Relaxed structures from a DFT study of these cases:
- (dimethylamino)trimethylsilane adsorbed on Si0.5Ge0.5(100)-(2×1), with one H on each dimer atom
- the reaction Ge-H* + SiMe3(NMe2) → Ge-SiMe3* + HNMe2 (SiMe3(NMe2) = (dimethylamino)trimethylsilane) on Si0.5Ge0.5(100)-(2×1), with one H on each dimer atom
- the reaction Si-H* + SiMe3(NMe2) → Si-SiMe3* + HNMe2 (SiMe3(NMe2) = (dimethylamino)trimethylsilane) on Si0.5Ge0.5(100)-(2×1), with one H on each dimer atom
- the reaction Si-H* + SiMe3(NMe2) → Si-NMe2* + SiHMe3 (SiMe3(NMe2) = (dimethylamino)trimethylsilane) on Si0.5Ge0.5(100)-(2×1), with one H on each dimer atom

They can include metastable forms and reference structures, such as a clean host or a free molecule. Learned potentials proposed many of the starting structures, and made any amorphous part.

A slab (C3Ge28H32Si29), relaxed in r2SCAN+rVV10 with the first 32 atoms held:
92
Lattice="11.0667 0 0 0 11.0667 0 0 0 30" pbc="T T F"
H 3.598 0.842 6.015
H 9.121 0.841 6.006
H 4.704 1.916 6.021
H 10.257 1.954 6.036
H 0.807 3.582 6.037
H 6.372 3.599 6.017
H 1.93 4.685 6.029
H 7.483 4.721 6.046
H 9.133 6.326 6.044
H 3.584 6.371 6
H 4.724 7.488 6.036
H 10.237 7.505 6.044
H 0.831 9.102 6.049
H 6.342 9.119 6.042
H 1.928 10.234 6.017
H 7.467 10.225 6.018
Ge 2.767 0 6.959
Ge 8.3 0 6.959
Si 0 2.767 6.959
Ge 5.533 2.767 6.959
Ge 2.767 5.533 6.959
Si 8.3 5.533 6.959
Si 0 8.3 6.959
Si 5.533 8.3 6.959
Si 1.383 1.383 8.343
Ge 6.917 1.383 8.343
Si 4.15 4.15 8.343
Ge 9.683 4.15 8.343
Si 1.383 6.917 8.343
Si 6.917 6.917 8.343
Ge 4.15 9.683 8.343
Ge 9.683 9.683 8.343
Si 2.721 2.809 9.673
Si 0.05 5.513 9.704
Ge 5.536 5.532 9.723
Ge 2.755 8.276 9.741
Si 8.259 8.3 9.688
Si 5.55 11.046 9.713
Ge 11.063 0.049 9.758
Ge 8.332 2.741 9.788
Ge 4.116 1.386 10.978
Ge 9.664 6.897 10.99
Si 1.395 9.704 11.047
Si 1.366 4.129 11.138
Si 6.938 4.165 11.066
Si 9.717 1.402 11.231
Ge 4.162 6.913 11.223
Ge 6.906 9.663 11.166
Si 2.77 11.056 12.344
Ge 5.528 2.777 12.36
Si 8.29 5.538 12.371
Ge 11.051 8.332 12.353
Si 0.035 2.771 12.588
Ge 2.723 5.494 12.623
Si 5.541 8.297 12.637
Ge 8.342 11.056 12.628
Si 1.459 1.283 13.81
Si 6.993 6.833 13.849
Si 4.082 9.77 13.82
Ge 6.828 1.435 13.913
Ge 9.649 4.25 13.884
Ge 1.262 6.987 13.919
Si 9.776 9.605 13.907
Ge 4.22 4.072 13.954
Si 5.007 0.44 15.092
Ge 3.268 2.148 15.134
Si 6.064 5.07 15.114
Ge 8.807 7.774 15.121
Ge 2.259 8.884 15.1
Si 0.505 10.594 15.059
Ge 7.771 3.312 15.151
Si 10.548 6.046 15.21
H 5.357 0.027 16.483
H 5.723 5.478 16.511
H 8.354 8.18 16.534
H 0.169 11.006 16.456
H 2.845 2.44 16.583
H 8.133 2.932 16.595
H 2.427 4.678 16.622
H 2.668 8.589 16.554
H 2.595 6.38 17.057
C 2.116 5.441 17.338
Si 0.251 5.612 17.403
H 10.791 3.179 17.459
C 10.574 4.04 18.096
H 0.19 8.012 18.068
H 9.49 4.114 18.2
H 2.5 5.147 18.32
C 10.863 7.079 18.479
H 9.782 7.187 18.577
H 10.995 3.839 19.086
H 0.217 6.953 19.481

A slab (C2Ge28H29NSi28), relaxed in r2SCAN+rVV10 with the first 32 atoms held:
88
Lattice="11.0667 0 0 0 11.0667 0 0 0 30" pbc="T T F"
H 3.598 0.842 6.015
H 9.121 0.841 6.005
H 4.704 1.916 6.021
H 10.257 1.954 6.036
H 0.807 3.582 6.037
H 6.372 3.599 6.017
H 1.93 4.685 6.029
H 7.483 4.721 6.046
H 9.133 6.326 6.044
H 3.584 6.371 6
H 4.724 7.489 6.036
H 10.237 7.505 6.044
H 0.831 9.102 6.049
H 6.342 9.119 6.042
H 1.928 10.234 6.017
H 7.467 10.225 6.018
Ge 2.767 0 6.959
Ge 8.3 0 6.959
Si 0 2.767 6.959
Ge 5.533 2.767 6.959
Ge 2.767 5.533 6.959
Si 8.3 5.533 6.959
Si 0 8.3 6.959
Si 5.533 8.3 6.959
Si 1.383 1.383 8.343
Ge 6.917 1.383 8.343
Si 4.15 4.15 8.343
Ge 9.683 4.15 8.343
Si 1.383 6.917 8.343
Si 6.917 6.917 8.343
Ge 4.15 9.683 8.343
Ge 9.683 9.683 8.343
Si 2.724 2.808 9.675
Si 0.051 5.512 9.703
Ge 5.534 5.533 9.719
Ge 2.753 8.278 9.742
Si 8.258 8.304 9.688
Si 5.549 11.047 9.714
Ge -0.001 0.043 9.761
Ge 8.333 2.741 9.786
Ge 4.117 1.384 10.985
Ge 9.665 6.901 10.985
Si 1.369 4.13 11.137
Si 6.934 4.163 11.059
Si 1.392 9.695 11.06
Si 9.719 1.4 11.226
Ge 4.161 6.916 11.218
Ge 6.906 9.667 11.169
Ge 5.534 2.776 12.364
Si 8.279 5.547 12.355
Ge 11.052 8.315 12.372
Si 2.766 11.056 12.353
Si 0.036 2.767 12.58
Ge 2.725 5.499 12.619
Si 5.533 8.304 12.634
Ge 8.343 11.064 12.63
Si 1.458 1.287 13.823
Si 6.984 6.841 13.838
Si 4.079 9.772 13.83
Ge 6.833 1.44 13.927
Ge 4.224 4.078 13.947
Ge 9.631 4.242 13.85
Si 9.777 9.614 13.908
Ge 1.266 6.965 13.95
Si 5.004 0.447 15.098
Ge 3.272 2.165 15.139
Si 6.066 5.077 15.112
Ge 8.78 7.802 15.113
Ge 2.263 8.871 15.115
Si 0.509 10.589 15.07
Ge 7.777 3.325 15.159
Si 10.481 6.042 15.18
H 0.121 3.542 16.305
H 5.351 0.035 16.491
H 5.721 5.49 16.505
H 8.325 8.184 16.532
H 0.166 11.002 16.466
H 2.865 2.475 16.589
H 8.187 2.98 16.601
H 2.673 8.555 16.564
N 10.756 5.539 16.808
C 0.373 4.284 17.067
H 1.467 4.402 17.076
H 10.493 7.459 17.623
C 11.013 6.526 17.845
H 1.018 6.746 17.947
H 0.069 3.884 18.04
H 10.65 6.157 18.811

A slab (C2Ge28H29NSi28), relaxed in r2SCAN+rVV10 with the first 32 atoms held:
88
Lattice="11.0667 0 0 0 11.0667 0 0 0 30" pbc="T T F"
H 3.598 0.842 6.015
H 9.121 0.841 6.005
H 4.704 1.916 6.021
H 10.257 1.954 6.036
H 0.807 3.582 6.037
H 6.372 3.599 6.016
H 1.93 4.685 6.029
H 7.483 4.721 6.046
H 9.133 6.326 6.044
H 3.584 6.371 6
H 4.724 7.488 6.036
H 10.237 7.505 6.044
H 0.831 9.102 6.049
H 6.342 9.119 6.042
H 1.928 10.234 6.016
H 7.467 10.225 6.018
Ge 2.767 0 6.959
Ge 8.3 0 6.959
Si 0 2.767 6.959
Ge 5.533 2.767 6.959
Ge 2.767 5.533 6.959
Si 8.3 5.533 6.959
Si 0 8.3 6.959
Si 5.533 8.3 6.959
Si 1.383 1.383 8.343
Ge 6.917 1.383 8.343
Si 4.15 4.15 8.343
Ge 9.683 4.15 8.343
Si 1.383 6.917 8.343
Si 6.917 6.917 8.343
Ge 4.15 9.683 8.343
Ge 9.683 9.683 8.343
Si 2.724 2.807 9.675
Si 0.05 5.512 9.703
Ge 5.534 5.533 9.719
Ge 2.753 8.278 9.742
Si 8.258 8.304 9.688
Si 5.549 11.047 9.715
Ge -0.001 0.043 9.761
Ge 8.333 2.741 9.786
Ge 4.117 1.384 10.985
Ge 9.665 6.901 10.985
Si 1.37 4.13 11.137
Si 6.934 4.163 11.059
Si 1.392 9.695 11.06
Si 9.718 1.4 11.226
Ge 4.161 6.916 11.218
Ge 6.906 9.667 11.169
Ge 5.534 2.777 12.364
Si 8.279 5.547 12.355
Ge 11.052 8.315 12.372
Si 2.766 11.056 12.353
Si 0.037 2.767 12.58
Ge 2.724 5.499 12.619
Si 5.532 8.304 12.634
Ge 8.343 11.064 12.63
Si 1.458 1.287 13.823
Ge 9.631 4.242 13.848
Si 6.984 6.84 13.838
Si 4.079 9.772 13.83
Ge 6.833 1.44 13.927
Ge 4.224 4.079 13.947
Si 9.777 9.614 13.908
Ge 1.266 6.965 13.95
Si 5.004 0.447 15.098
Ge 3.272 2.165 15.139
Si 6.066 5.077 15.112
Ge 8.78 7.801 15.112
Ge 2.263 8.871 15.115
Si 0.509 10.589 15.07
Ge 7.777 3.325 15.158
Si 10.481 6.042 15.179
H 0.121 3.542 16.299
H 5.351 0.036 16.491
H 5.723 5.491 16.506
H 8.324 8.185 16.531
H 0.166 11.002 16.465
H 2.864 2.477 16.588
H 8.188 2.979 16.599
H 2.674 8.553 16.564
N 10.754 5.536 16.807
C 0.366 4.279 17.068
H 1.459 4.395 17.091
H 10.476 7.451 17.631
C 11.004 6.521 17.848
H 0.049 3.875 18.035
H 1.007 6.749 17.95
H 10.645 6.144 18.811
